Relaxed structures from a DFT study of the aqueous cleavage of the Ge-O bond of GeCl(OH)2-OGeH3 (a cluster model of GeO2) by HF; 3 further explicit waters

They can include metastable forms and fragments. Learned potentials proposed many of the starting structures.

The reactants' complex (1 Cl, 1 F, 2 Ge, 12 H and 6 O atoms, singlet), relaxed in B3LYP-D4 in a continuum of water:
22
pbc="F F F"
O 0.82 -1.177 -1.666
Ge -0.893 -0.702 -1.507
O -1.871 -1.798 -0.547
Cl -1.822 -0.661 -3.464
O -0.867 0.92 -0.834
Ge 0.167 2.372 -1.318
F -0.633 -2.754 1.524
O -1.359 0.995 1.875
O 2.348 -0.396 0.519
O 0.475 -0.85 2.338
H 0.949 -2.089 -1.978
H -1.385 -2.171 0.246
H 0.634 2.115 -2.755
H -0.796 3.556 -1.184
H 1.317 2.41 -0.305
H -0.068 -1.818 1.946
H -1.151 1.891 2.181
H -1.258 1.025 0.894
H 1.876 -0.674 -0.299
H 2.493 0.557 0.408
H -0.191 -0.103 2.239
H 1.214 -0.646 1.685

The products' complex (1 Cl, 1 F, 2 Ge, 12 H and 6 O atoms, singlet), relaxed in B3LYP-D4 in a continuum of water:
22
pbc="F F F"
O -1.813 -2.519 -1.789
Ge -1.566 -1.017 -0.845
O -0.739 0.401 -1.617
Cl -3.683 -0.149 -1.552
O 1.504 1.218 -0.683
Ge 2.883 -0.059 -0.906
F 0.067 -1.613 -0.306
O 1.152 1.934 1.703
O -2.082 -0.918 0.88
O -0.421 0.077 2.815
H -2.676 -2.503 -2.234
H -1.366 1.053 -1.969
H 2.892 -0.869 0.389
H 2.438 -0.812 -2.156
H 4.113 0.83 -1.095
H 0.555 1.259 2.135
H 1.349 1.539 0.301
H 0.686 2.783 1.771
H -1.01 -0.308 2.12
H -2.989 -0.578 0.954
H 0.104 -0.669 3.143
H 0.601 0.922 -1.058

An intermediate (1 Cl, 1 F, 2 Ge, 12 H and 6 O atoms, singlet), relaxed in B3LYP-D4 in a continuum of water:
22
pbc="F F F"
O 0.611 1.528 1.59
Ge 0.089 -0.199 1.501
O 0.491 -1.436 2.736
Cl -1.91 0.36 2.704
O -0.821 -0.667 0.03
Ge -2.377 -1.641 -0.095
F 1.705 -0.578 0.682
O 0.053 0.557 -2.047
O 2.348 -0.59 -1.935
O 0.582 2.76 -0.868
H -0.028 2.035 2.118
H -0.208 -1.472 3.408
H -3.543 -0.647 -0.081
H -2.215 -2.341 -1.451
H -2.394 -2.615 1.088
H 0.666 2.392 0.048
H 0.961 0.098 -2.157
H -0.372 0.051 -1.261
H 2.241 -0.706 -0.963
H 2.393 -1.487 -2.302
H 0.268 1.49 -1.657
H 1.46 3.11 -1.09

An intermediate (1 Cl, 1 F, 2 Ge, 12 H and 6 O atoms, singlet), relaxed in B3LYP-D4 in a continuum of water:
22
pbc="F F F"
O -0.308 -1.884 -0.323
Ge -1.228 -1.345 1.126
O -2.711 -0.348 1.065
Cl -0.303 -1.771 3.071
O -0.263 0.346 1.013
Ge -0.885 2.011 0.437
F -2.194 -2.917 1.158
O 2.643 0.731 -1.674
O 2.295 0.222 0.95
O 0.202 -0.217 -2.446
H -0.575 -2.783 -0.577
H -3.502 -0.912 1.078
H -1.763 2.528 1.577
H 0.422 2.787 0.257
H -1.637 1.757 -0.87
H -0.027 -0.805 -1.686
H 2.503 0.399 -0.009
H 2.684 1.686 -1.834
H 0.76 0.268 1.005
H 2.613 -0.677 1.123
H 1.752 0.449 -2.009
H -0.476 0.476 -2.433
